Relaxed crystal structures

Ca2RuGe2 (C2/m), relaxed in r2SCAN+rVV10:
{"group": "C2/m", "cell": {"a": 10.878, "b": 4.351, "c": 10.435, "beta": 120.03}, "sites": [["Ca", "4i", 0.008, 0, 0.1748], ["Ca", "4i", 0.1848, 0, 0.6044], ["Ru", "4i", 0.2751, 0, 0.1226], ["Ge", "4i", 0.3421, 0, 0.9314], ["Ge", "4i", 0.4982, 0, 0.3736]]}

Sc4GeS2 (R-3m), relaxed in r2SCAN+rVV10:
{"group": "R-3m", "cell": {"a": 3.663, "c": 36.026}, "sites": [["Ge", "3a", 0, 0, 0], ["Sc", "6c", 0, 0, 0.3779], ["Sc", "6c", 0, 0, 0.1312], ["S", "6c", 0, 0, 0.2446]]}
